Relaxed surfaces of PGdSiN4 (I-4)

Miller indices refer to the conventional cell with roughly a = 4.9 Å, c = 6.8 Å. A slab's termination, or an adsorbate's site, needn't be the most stable one. Unless it was free, the lattice is the bulk crystal's, which may come from another functional.

A (101) slab (3 Gd, 12 N, 3 P and 3 Si atoms, net moment 20.7 μB), relaxed in r2SCAN with the first 7 atoms held:
21
Lattice="4.8994 0 0 2.2928 4.3299 0 0 0 26.0415" pbc="T T F"
N 4.83 1.542 11.725
P 5.213 3.139 11.757
N 1.904 3.257 12.149
Si 0.471 0.283 12.766
N 4.364 3.993 12.873
Gd 2.921 1.758 13.775
N 5.169 1.001 14.316
N 1.86 0.13 7.835
P 2.504 1.538 8.026
N 1.625 2.803 8.27
N 4.019 1.687 8.411
Si 4.901 3.134 8.619
Gd 0.178 0.098 9.884
N 4.922 3.742 10.237
N 2.639 3.094 15.699
P 0.722 0.359 15.782
N 2.334 0.485 16
Si 3.124 1.812 16.813
N 4.778 1.217 16.905
Gd 5.695 3.265 17.821
N 2.677 2.346 18.332

A (001) slab (8 Gd, 32 N, 8 P and 8 Si atoms, net moment 56 μB), relaxed in r2SCAN:
56
Lattice="7.1474 0 0 0 7.1474 0 0 0 28.7864" pbc="T T F"
N 6.335 4.425 8.296
N 4.091 6.225 8.264
Gd 6.293 6.623 8.571
N 0.21 1.815 8.817
N 3.208 1.72 8.866
Gd 4.068 4.015 9.185
P 3.656 0.181 9.308
P 6.999 3.39 9.293
Si 1.678 1.539 9.551
N 1.32 3.85 9.987
N 2.137 6.982 10.086
N 4.922 0.263 10.356
N 5.826 3.236 10.456
Si 1.703 5.347 10.852
Si 5.406 1.722 11.122
N 3.221 4.862 11.575
N 0.367 5.781 11.802
N 6.896 1.368 11.904
N 3.937 2.124 11.957
P 3.557 3.567 12.623
P 0.034 7.131 12.694
Gd 3.577 7.052 12.746
Gd 7.089 3.61 12.751
N 2.228 3.286 13.546
N 4.849 4.014 13.537
N 1.358 0.288 13.636
N 5.822 6.835 13.58
Si 1.797 1.81 14.329
Si 5.353 5.407 14.404
N 0.361 2.297 15.134
N 6.864 4.961 15.1
N 3.184 1.332 15.217
N 3.867 5.837 15.186
Gd 0.107 0.042 15.98
P 0.035 3.64 16.032
Gd 3.552 3.562 15.992
P 3.599 0.019 16.118
N 5.035 0.373 16.811
N 5.793 3.33 16.804
N 1.375 3.981 16.936
N 2.293 6.834 17.155
Si 5.438 1.86 17.614
Si 1.81 5.319 17.885
N 3.925 2.3 18.275
N 6.899 1.393 18.388
N 0.185 5.754 18.662
N 3.296 4.937 18.754
Si 5.646 5.302 19.207
P 6.988 0.131 19.436
P 3.772 3.472 19.439
Gd 3.157 0.533 19.545
N 5.35 3.828 19.912
N 5.453 6.828 19.893
Gd 0.554 2.764 20.166
N 2.748 2.8 20.443
N 0.951 0.563 20.474

A (213) slab (7 Gd, 28 N, 7 P and 7 Si atoms, net moment 49 μB), relaxed in r2SCAN with the first 18 atoms held:
49
Lattice="4.8994 0 0 -2.2928 10.9963 0 0 0 26.1471" pbc="T T F"
N 0.672 1.748 11.534
N 3.77 3.715 11.532
N 1.33 4.746 11.483
P 2.921 5.115 11.663
Si 0.471 3.373 12.06
N 1.011 10.25 12.101
Gd 2.921 1.631 12.457
N 3.279 5.775 13.123
N 1.477 7.743 13.121
N -0.963 8.774 13.072
P 0.628 9.143 13.252
Si 3.078 7.4 13.649
N 1.011 3.282 13.69
Gd 0.628 5.658 14.046
N 1.477 0.774 14.71
N 3.937 1.806 14.661
N 0.986 9.803 14.712
P 0.628 2.174 14.841
Gd 2.854 2.292 8.251
N 3.005 4.497 8.379
N -1.275 7.652 8.414
N 1.146 6.505 8.518
Si 2.809 6.145 8.83
P 0.221 7.72 8.832
N 0.62 2.176 8.867
Gd 0.291 4.477 9.372
N 0.786 8.869 9.742
N 3.557 0.834 9.953
P 0.301 1.098 10.074
N -1.235 10.643 10.054
Si 0.41 10.423 10.437
N 3.322 6.208 10.502
Gd 2.859 8.59 10.914
N -1.236 7.331 15.243
Si 3.064 0.478 15.259
Gd -1.605 9.641 15.506
N 1.672 5.785 16.016
N 0.957 2.894 16.253
P 3.139 6.293 16.455
N -0.807 4.99 16.607
N 3.484 0.239 16.945
Si 0.839 4.564 16.948
Gd 3.114 2.987 17.427
N 3.078 7.302 17.727
N -0.919 9.936 17.916
P 0.625 10.174 17.963
N 1.643 4.156 18.358
Si 2.908 8.718 18.404
N 1.482 9.375 18.976

A (100) slab (5 Gd, 20 N, 5 P and 5 Si atoms, net moment 35 μB), relaxed in r2SCAN:
35
Lattice="5.054 0 0 0 6.7032 0 0 0 28.2013" pbc="T T F"
N 4.719 6.363 8.047
N 1.891 4.646 8.408
Gd 2.846 0.24 8.624
Si 0.275 5.123 8.947
P 2.743 3.671 9.275
N 4.3 3.696 9.263
N 2.026 2.615 10.222
N 0.663 5.468 10.596
N 3.849 0.719 10.781
Si 2.575 1.564 11.529
Gd 0.074 3.268 11.549
P 5.035 6.561 11.553
N 1.137 0.884 12.154
N 4.318 5.783 12.806
N 3.245 2.324 12.923
N 1.351 4.138 13.393
P 2.527 3.241 14.101
Si 0 4.941 14.101
Gd 2.527 6.696 14.101
N 3.703 4.138 14.808
N 1.809 2.324 15.278
N 0.736 5.783 15.395
N 3.917 0.884 16.048
P 0.019 6.561 16.649
Si 2.479 1.564 16.672
Gd 4.98 3.268 16.653
N 1.205 0.719 17.42
N 4.391 5.468 17.605
N 3.028 2.615 17.98
N 0.754 3.696 18.938
P 2.311 3.671 18.926
Si 4.779 5.123 19.254
Gd 2.208 0.24 19.578
N 3.163 4.646 19.793
N 0.335 6.363 20.155
